Relaxed structures from a DFT study of interstitial H next to interstitial O in In2O3 (Ia-3)

They can include metastable forms, forms that only their symmetry keeps from distorting, and reference structures, such as a clean host or a free molecule. Many lattices were held, and may come from another functional. Learned potentials proposed many of the starting structures, and made any amorphous part.

A supercell with the defect (1 H, 64 In and 97 O atoms, net moment 1 μB), relaxed in HSE06:
162
Lattice="0 -10.157 -10.157 0 -10.157 10.157 -10.157 0 10.157" pbc="T T T"
In -0.003 -10.038 -10.029
In -2.217 -10.154 -7.596
O -0.971 -11.579 -6.411
O -1.421 -8.821 -6.044
In 0 -15.231 -5.062
In -2.541 -12.357 -5.068
In -0.001 -10.162 -5.07
O -1.422 -13.889 -4.099
O -3.666 -8.821 -4.108
O -4.119 -11.58 -3.725
O -1.352 -11.128 -3.651
O -0.984 -6.515 -3.75
In -2.187 -15.231 -2.542
In -2.892 -10.157 -2.535
In -2.19 -5.094 -2.534
In -5.078 -12.706 -2.193
In -0.002 -7.622 -2.2
O -3.699 -14.27 -1.415
O -6.548 -11.155 -1.375
O -1.353 -9.185 -1.425
O -0.988 -3.645 -1.356
O -0.964 -13.8 -1.34
O -4.118 -8.738 -1.344
O -1.424 -16.56 -0.968
O -3.704 -11.499 -0.969
O -1.396 -6.407 -0.968
In -5.03 -15.286 0.007
In -0.001 -15.227 -0.009
In -2.546 -13.042 -0.001
In 0 -10.157 -0.006
In -5.1 -10.144 -0.006
In -2.527 -7.948 -0.005
In -5.057 -5.069 -0.002
In -2.512 -2.858 -0.003
In -7.513 -12.471 0.121
O -3.642 -16.591 0.988
O -1.433 -11.497 0.953
O -6.498 -8.811 0.972
O -3.645 -6.415 0.967
O -1.406 -1.314 1.006
O -8.784 -11.149 1.33
O -0.97 -8.74 1.337
O -4.079 -3.647 1.34
O -1.017 -18.839 1.368
O -1.346 -14.266 1.419
O -4.101 -13.824 1.361
O -6.006 -11.572 1.377
O -3.735 -9.179 1.413
O -6.408 -6.044 1.413
O -1.312 -4.093 1.401
In -0.004 -12.695 2.168
In -5.068 -7.612 2.194
In -2.882 -15.231 2.546
In -7.262 -10.158 2.534
In -2.198 -10.153 2.532
In -2.861 -5.069 2.53
In -5.059 -12.707 2.913
In -10.147 -7.619 2.885
In -0.004 -7.614 2.87
In -5.069 -2.546 2.877
O -1.353 -16.229 3.636
O -8.822 -9.22 3.629
O -6.409 -4.12 3.638
O -4.105 -16.66 3.744
O -6.408 -14.272 3.683
O -0.97 -11.579 3.715
O -3.733 -11.123 3.662
O -6.052 -8.734 3.729
O -4.101 -6.492 3.728
O -1.337 -6.039 3.655
O -3.739 -0.975 3.67
O -9.192 -13.805 3.805
O -3.642 -13.894 4.128
O -6.505 -11.505 4.108
O -1.421 -8.805 4.096
O -8.725 -6.455 4.062
O -3.654 -3.736 4.11
In -0.016 -15.277 5.008
In -7.61 -2.914 5.032
In -2.546 -17.444 5.081
In -5.07 -15.239 5.094
In -7.616 -13.041 5.099
In -2.533 -12.339 5.083
In -5.086 -10.154 5.075
In 0 -10.169 5.057
In -7.616 -7.962 5.075
In -2.541 -7.268 5.072
In -5.083 -5.083 5.086
In -5.086 -0.011 5.083
O -1.41 -13.907 6.029
O -3.678 -8.799 6.037
O -6.501 -6.421 6.048
O -6.501 -16.587 6.051
O -8.737 -11.497 6.057
O -8.778 -4.242 6.3
O -6.042 -13.817 6.431
O -4.124 -11.575 6.42
O -9.188 -8.733 6.408
O -0.969 -6.498 6.418
O -6.06 -3.657 6.437
O -6.418 -19.35 6.508
O -3.735 -16.211 6.508
O -8.81 -14.264 6.527
O -1.372 -11.092 6.457
O -6.43 -9.19 6.492
O -3.731 -6.044 6.497
In -5.078 -17.772 7.273
In -10.155 -12.694 7.279
In -5.1 -7.602 7.264
In -7.264 -15.231 7.624
In -7.962 -10.156 7.617
In -2.923 -10.136 7.6
In -7.315 -5.043 7.64
In -10.155 -17.75 7.966
In -5.07 -12.696 7.968
H -0.32 -10.581 7.994
O -8.809 -16.198 8.729
O -3.721 -14.256 8.734
O -6.418 -11.13 8.732
O -1.387 -9.125 8.721
O -8.804 -6.105 8.724
O -8.661 -3.254 8.744
O -6.037 -16.65 8.813
O -9.184 -11.577 8.813
O -4.144 -8.729 8.809
O -6.058 -6.5 8.817
O -8.732 -18.939 9.214
O -6.483 -13.891 9.192
O -3.647 -11.487 9.187
O -8.735 -8.832 9.183
O -6.349 -3.762 9.233
In -7.615 -12.351 10.148
In -2.57 -7.947 10.134
In -10.061 -5.016 10.12
In -7.604 -17.41 10.156
In -5.086 -10.163 10.158
In -7.614 -7.291 10.162
O -8.73 -13.894 11.095
O -6.503 -8.83 11.136
O -8.682 -3.764 11.314
O -9.186 -16.659 11.485
O -6.047 -11.589 11.498
O -9.172 -6.508 11.495
O -8.815 -11.129 11.572
O -3.742 -9.191 11.578
O -6.403 -6.075 11.598
In -5.079 -7.632 12.367
In -10.151 -2.554 12.389
In -7.959 -15.235 12.669
In -7.276 -10.168 12.694
In -7.937 -5.125 12.756
O -9.194 -13.827 13.827
O -8.812 -9.191 13.815
O -6.052 -8.745 13.903
O -6.496 -11.509 14.255
O -8.744 -6.436 14.284
In -7.618 -7.97 15.238
O -8.721 -11.54 16.192
O -9.192 -8.741 16.581
In -10.077 -12.839 17.341
In -7.967 -10.133 17.759
O -9.796 -11.097 18.627
